Relaxed point defects in Mn3Ir (P63/mmc)

Each is one defect in a periodic cell, named by the atoms that it adds and removes. Nearby atoms may have rearranged, and its site needn't be the most stable one. Unless it was free, the lattice is the bulk crystal's, which may come from another functional.

One Mn vacancy (Ir12Mn35, net moment 44.1 μB), relaxed in r2SCAN:
47
Lattice="8.0713 4.66 0 0.0786 -9.456 0 5.407 -0.0454 -8.8404" pbc="T T T"
Ir 5.372 -6.379 -7.732
Mn 6.782 -4.085 -7.733
Mn 12.153 -4.057 -7.735
Mn 9.507 -4.009 -7.738
Ir 8.066 -1.666 -7.738
Mn 10.784 -1.688 -7.739
Mn 5.387 -1.646 -7.733
Mn 12.181 0.694 -7.736
Mn 9.379 0.774 -7.736
Mn 6.812 0.88 -7.731
Ir 10.775 3.036 -7.735
Mn 6.815 -5.626 -5.574
Mn 9.522 -5.606 -5.614
Mn 5.512 -7.902 -5.508
Mn 4.162 -5.533 -5.513
Ir 5.497 -3.181 -5.541
Mn 8.184 -3.19 -5.524
Ir 10.89 -3.224 -5.529
Mn 9.468 -0.878 -5.538
Mn 4.056 -0.832 -5.518
Mn 6.828 -0.81 -5.524
Ir 8.156 1.542 -5.492
Mn 10.852 1.512 -5.522
Mn 2.712 -6.366 -3.312
Ir 5.405 -6.388 -3.296
Mn 4.096 -3.986 -3.303
Mn 6.729 -4.037 -3.335
Mn 9.501 -4.031 -3.334
Mn 5.366 -1.674 -3.322
Ir 8.083 -1.683 -3.317
Ir 2.649 -1.639 -3.332
Mn 3.988 0.708 -3.309
Mn 6.763 0.729 -3.308
Mn 9.4 0.661 -3.297
Mn 8.037 3.05 -3.312
Ir 2.825 -7.869 -1.131
Mn 6.801 -5.579 -1.112
Ir 5.484 -3.182 -1.106
Mn 8.175 -3.199 -1.12
Mn 2.781 -3.145 -1.108
Mn 1.422 -0.761 -1.101
Mn 4.06 -0.838 -1.1
Mn 6.827 -0.828 -1.119
Ir 8.168 1.53 -1.091
Mn 5.448 1.563 -1.104
Mn 1.411 -5.581 -1.045
Mn 4.118 -5.56 -1.022

One Ir vacancy (Ir11Mn36, net moment 47.4 μB), relaxed in r2SCAN:
47
Lattice="8.0713 4.66 0 0.0786 -9.456 0 5.407 -0.0454 -8.8404" pbc="T T T"
Mn 8.097 -6.413 -7.735
Mn 12.138 -4.081 -7.737
Mn 6.723 -4.034 -7.735
Mn 9.504 -4.014 -7.735
Mn 5.366 -1.668 -7.737
Ir 8.072 -1.681 -7.732
Mn 10.764 -1.7 -7.733
Mn 6.75 0.678 -7.735
Mn 9.388 0.685 -7.733
Mn 12.112 0.71 -7.735
Ir 10.73 3.035 -7.739
Mn 5.528 -7.893 -5.54
Mn 6.82 -5.567 -5.471
Mn 9.566 -5.567 -5.526
Mn 4.161 -5.515 -5.542
Ir 5.485 -3.195 -5.543
Mn 8.194 -3.185 -5.522
Ir 10.939 -3.188 -5.542
Mn 9.454 -0.866 -5.52
Mn 4.056 -0.834 -5.521
Mn 6.816 -0.828 -5.52
Ir 8.12 1.549 -5.543
Mn 10.846 1.521 -5.524
Mn 2.71 -6.363 -3.325
Ir 5.409 -6.38 -3.33
Mn 4.101 -3.966 -3.307
Mn 6.737 -4.018 -3.306
Mn 9.508 -4.012 -3.324
Mn 5.366 -1.659 -3.32
Ir 8.072 -1.672 -3.3
Ir 2.668 -1.627 -3.315
Mn 3.989 0.726 -3.311
Mn 6.761 0.737 -3.315
Mn 9.4 0.697 -3.328
Mn 8.046 3.042 -3.303
Mn 1.411 -5.517 -1.159
Ir 2.797 -7.859 -1.087
Mn 6.799 -5.586 -1.11
Mn 4.16 -5.518 -1.108
Mn 8.197 -3.185 -1.088
Mn 2.784 -3.139 -1.104
Ir 5.53 -3.139 -1.088
Mn 1.411 -0.778 -1.106
Mn 4.049 -0.821 -1.109
Mn 6.821 -0.813 -1.09
Ir 8.144 1.507 -1.087
Mn 5.433 1.566 -1.11
